Relaxed surfaces of Cd2SSe (R3m)

Miller indices refer to the conventional cell with roughly a = 4.2 Å, c = 20.8 Å. A slab's termination, or an adsorbate's site, needn't be the most stable one. Unless it was free, the lattice is the bulk crystal's, which may come from another functional.

A (11-20) slab (14 Cd, 7 S and 7 Se atoms), relaxed in r2SCAN:
28
Lattice="7.3507 0 0 2.4502 6.943 0 0 0 27.1117" pbc="T T F"
Se 4.961 6.015 6.886
S 7.343 2.565 7.183
Cd 0.297 0.158 7.607
Cd 5.162 3.592 7.761
Cd 6.044 6.893 9.121
Cd 1.167 3.292 9.29
Se 8.51 5.95 9.303
S 3.607 2.493 9.389
S 7.295 2.507 11.442
Se 4.869 5.963 11.36
Cd 9.746 6.901 11.445
Cd 4.852 3.299 11.497
S 3.598 2.484 13.556
Cd 8.509 3.287 13.556
Se 8.512 5.943 13.556
Cd 6.039 6.873 13.556
Cd 4.852 3.299 15.615
S 7.295 2.507 15.67
Cd 9.746 6.901 15.667
Se 4.869 5.963 15.751
S 3.607 2.493 17.723
Cd 1.167 3.292 17.822
Se 8.51 5.95 17.809
Cd 6.044 6.893 17.99
Cd 5.162 3.592 19.351
Cd 0.297 0.158 19.505
S 7.343 2.565 19.929
Se 4.961 6.015 20.226

A (01-18) slab (14 Cd, 7 S and 7 Se atoms), relaxed in r2SCAN with the first 12 atoms held:
28
Lattice="4.2439 0 0 0 12.0109 0 0 0 27.2448" pbc="T T F"
Cd 0 11.953 11.439
Se 2.122 4.476 11.481
S 2.122 10.5 11.508
Cd 0 6.03 11.557
Se 0 1.477 13.606
S 0 7.501 13.632
Cd 2.122 8.954 13.564
Cd 2.122 3.031 13.681
Cd 0 5.954 15.688
Se 2.122 10.489 15.73
Cd 0 0.032 15.806
S 2.122 4.502 15.757
Se 2.122 10.44 7.005
S 2.122 4.346 7.195
Cd 0 11.701 7.703
Cd 0 5.495 7.767
Cd 2.122 2.936 9.282
Cd 2.122 9.138 9.302
S 0 1.498 9.416
Se 0 7.545 9.379
S 0 1.589 17.805
Cd 2.122 3.036 17.897
Se 0 7.482 17.879
Cd 2.122 9.071 18.009
Cd 0 11.703 19.443
Cd 0 5.523 19.576
S 2.122 10.574 20.033
Se 2.122 4.235 20.246

A (01-15) slab (12 Cd, 6 S and 6 Se atoms), relaxed in r2SCAN with the first 10 atoms held:
24
Lattice="4.2439 0 0 2.122 9.2589 0 0 0 29.8431" pbc="T T F"
S 4.244 8.738 11.629
Cd 2.122 4.399 12.702
Se 4.244 2.869 12.986
Cd 4.244 7.705 13.985
S 2.122 6.307 14.385
Cd 4.244 1.968 15.458
Se 2.122 0.437 15.742
Cd 2.122 5.274 16.741
S 4.244 3.875 17.141
Cd 4.244 8.795 18.214
Se 4.244 7.598 7.194
Cd 2.122 8.951 7.633
S 4.244 1.85 8.894
Cd 2.122 3.139 9.154
Cd 4.244 6.971 9.781
Se 2.122 5.444 10.223
Cd 4.244 0.831 11.398
Se 2.122 7.239 18.512
Cd 4.244 3.023 19.648
S 2.122 1.56 19.714
Cd 2.122 6.262 21.134
Se 4.244 4.761 21.535
Cd 2.122 0.038 21.738
S 2.122 8.37 22.549
